Relaxed structures: Fm-3m Rb2Se(111) on R-3 In6WO12(0001)

3 cells of Rb2Se(111) on 1 of In6WO12(0001), with [1-21] along [11-20]; the film is strained by −3.0% and −3.0% in the plane and +3.0% along its normal. The learned potential PET-MAD placed the film on the substrate, for up to three pairs of terminations. DFT then relaxed up to 6 Å on each side of the interface, with the rest of the substrate held and the rest of the film rigid, and the same atoms of each slab alone.

The interface (42 In, 84 O, 24 Rb, 12 Se and 7 W atoms), relaxed in r2SCAN+rVV10:
169
Lattice="9.4966 0 0 -4.7483 8.2243 0 0 0 53.76" pbc="T T F"
O 0.8 1.418 7.23
O -3.926 6.826 7.228
O 3.121 8.218 7.227
O 4.019 0.945 7.667
O 6.669 3.01 7.667
O 3.556 4.273 7.668
W -0.002 0.002 8.05
In 6.158 1.032 8.136
In 2.56 2.374 8.139
In 5.523 4.821 8.136
In -0.98 3.371 8.576
In 2.317 5.691 8.578
In -1.34 7.387 8.577
O 1.05 3.849 8.723
O -1.943 5.39 8.721
O 0.891 7.212 8.722
O 1.649 0.221 9.342
O 8.487 1.318 9.344
O 4.113 6.69 9.341
O 5.621 1.386 10.216
O 3.136 2.664 10.217
O 5.486 4.176 10.215
O -0.857 3.708 10.742
O 1.967 5.63 10.745
O -1.109 7.113 10.743
In 1.323 3.699 11.056
In -2.208 5.228 11.056
In 0.884 7.524 11.056
W 4.748 2.743 11.299
In 2.179 0.272 11.444
In 8.172 1.753 11.446
In 3.894 6.205 11.444
O 0.847 1.809 11.827
O -3.605 6.588 11.827
O 2.759 8.055 11.827
O 4.088 1.276 12.322
O 6.347 2.902 12.322
O 3.809 4.046 12.322
O 0.939 4.178 13.184
O -1.599 5.322 13.184
O 0.66 6.948 13.184
O 1.984 0.163 13.696
O 8.363 1.636 13.696
O 3.898 6.425 13.696
In 0.864 2.054 14.048
In -3.401 6.449 14.048
In 2.537 7.945 14.048
W 0 5.483 14.244
In 3.885 0.687 14.441
In 6.959 3.021 14.441
In 3.401 4.517 14.441
O 5.882 1.105 14.793
O 2.764 2.578 14.793
O 5.599 4.541 14.793
O -0.66 4.018 15.305
O 1.599 5.644 15.305
O -0.939 6.787 15.305
O 0.66 1.465 16.167
O -3.809 6.92 16.167
O 3.149 8.063 16.167
O 3.898 0.942 16.678
O 6.732 2.905 16.678
O 3.615 4.378 16.678
In 6.096 0.966 17.031
In 2.537 2.462 17.031
In 5.612 4.796 17.031
W 0 0 17.227
In -0.864 3.428 17.424
In 2.211 5.762 17.424
In -1.347 7.258 17.424
O 1.133 3.846 17.776
O -1.984 5.319 17.776
O 0.851 7.283 17.776
O 1.599 0.161 18.287
O 8.558 1.304 18.287
O 4.088 6.759 18.287
O 5.687 1.437 19.15
O 3.149 2.58 19.15
O 5.408 4.207 19.15
O -0.851 3.683 19.661
O 1.984 5.646 19.661
O -1.133 7.119 19.661
In 1.347 3.708 20.014
In -2.211 5.204 20.014
In 0.864 7.537 20.014
W 4.748 2.741 20.21
In 2.211 0.279 20.407
In 8.149 1.775 20.407
In 3.885 6.17 20.407
O 0.851 1.8 20.759
O -3.615 6.588 20.759
O 2.764 8.061 20.759
O 4.088 1.276 21.27
O 6.347 2.902 21.27
O 3.809 4.046 21.27
O -1.595 5.376 22.144
O 0.714 6.911 22.144
O 0.898 4.15 22.15
O 1.99 0.167 22.629
O 8.351 1.64 22.625
O 3.897 6.411 22.634
In 0.853 2.013 23.002
In -3.429 6.471 23.005
In 2.577 7.957 22.998
W 0.003 5.482 23.185
In 3.868 0.696 23.392
In 6.952 2.998 23.392
In 3.402 4.522 23.395
O 5.862 1.105 23.71
O 2.782 2.583 23.71
O 5.589 4.513 23.706
O -0.777 4.067 24.272
O 1.6 5.522 24.294
O -0.843 6.853 24.269
O 0.637 1.521 25.099
O -3.73 6.899 25.112
O 3.131 8.047 25.096
O 3.87 0.995 25.742
O 6.678 2.837 25.74
O 3.673 4.347 25.752
In 5.699 4.842 25.848
In 6.087 0.836 25.859
In 2.43 2.5 25.861
In -1.413 7.207 26.349
W 9.475 0.002 26.358
In -0.829 3.42 26.353
In 2.173 5.763 26.411
O -1.974 5.237 26.847
O 0.763 7.274 26.832
O 1.162 3.873 26.857
O 1.607 0.055 27.217
O 8.663 1.387 27.24
O 3.964 6.793 27.222
Rb 1.225 2.337 29.432
Rb 6.059 5.467 29.446
Rb 1.441 8.002 29.553
Se 7.618 2.585 30.832
Se 2.889 5.205 30.76
Se -1.775 8 30.887
Rb 4.481 2.543 32.027
Rb -0.237 5.235 32.022
Rb 4.483 7.997 32.039
Rb 7.649 2.499 34.316
Rb 2.901 5.241 34.316
Rb -1.848 7.982 34.316
Se 4.487 2.499 35.549
Se -0.262 5.241 35.549
Se 4.486 7.982 35.549
Rb 1.317 2.497 36.786
Rb 6.065 5.238 36.786
Rb 1.317 7.98 36.786
Rb 4.483 2.499 39.067
Rb -0.265 5.241 39.067
Rb 4.483 7.982 39.067
Se 1.321 2.499 40.3
Se 6.069 5.241 40.3
Se 1.321 7.982 40.3
Rb 7.648 2.497 41.538
Rb 2.899 5.238 41.538
Rb -1.849 7.98 41.538
Rb 1.321 2.497 43.792
Rb 6.07 5.239 43.792
Rb 1.322 7.98 43.792
Se 7.658 2.493 45.081
Se 2.91 5.235 45.081
Se -1.838 7.976 45.081
Rb 4.489 2.493 46.38
Rb -0.259 5.234 46.38
Rb 4.489 7.975 46.38

The strained slab of Fm-3m Rb2Se(111) alone (24 Rb and 12 Se atoms), relaxed in r2SCAN+rVV10:
36
Lattice="9.4966 0 0 -4.7483 8.2243 0 0 0 30.24" pbc="T T F"
Rb 1.278 2.446 6.734
Rb 6.026 5.187 6.734
Rb 1.278 7.929 6.734
Se 7.609 2.446 7.978
Se 2.861 5.187 7.978
Se -1.888 7.928 7.978
Rb 4.444 2.445 9.253
Rb -0.304 5.187 9.253
Rb 4.444 7.928 9.253
Rb 7.614 2.445 11.511
Rb 2.866 5.186 11.511
Rb -1.882 7.928 11.511
Se 4.452 2.445 12.744
Se -0.296 5.186 12.744
Se 4.452 7.928 12.744
Rb 1.282 2.443 13.981
Rb 6.031 5.184 13.981
Rb 1.282 7.926 13.981
Rb 4.449 2.445 16.263
Rb -0.299 5.186 16.263
Rb 4.449 7.928 16.263
Se 1.287 2.445 17.496
Se 6.035 5.186 17.496
Se 1.287 7.928 17.496
Rb 7.613 2.443 18.733
Rb 2.865 5.184 18.733
Rb -1.883 7.926 18.733
Rb 1.287 2.443 20.988
Rb 6.035 5.184 20.988
Rb 1.287 7.926 20.988
Se 7.624 2.439 22.277
Se 2.876 5.181 22.277
Se -1.872 7.922 22.277
Rb 4.455 2.438 23.575
Rb -0.293 5.18 23.575
Rb 4.455 7.921 23.575
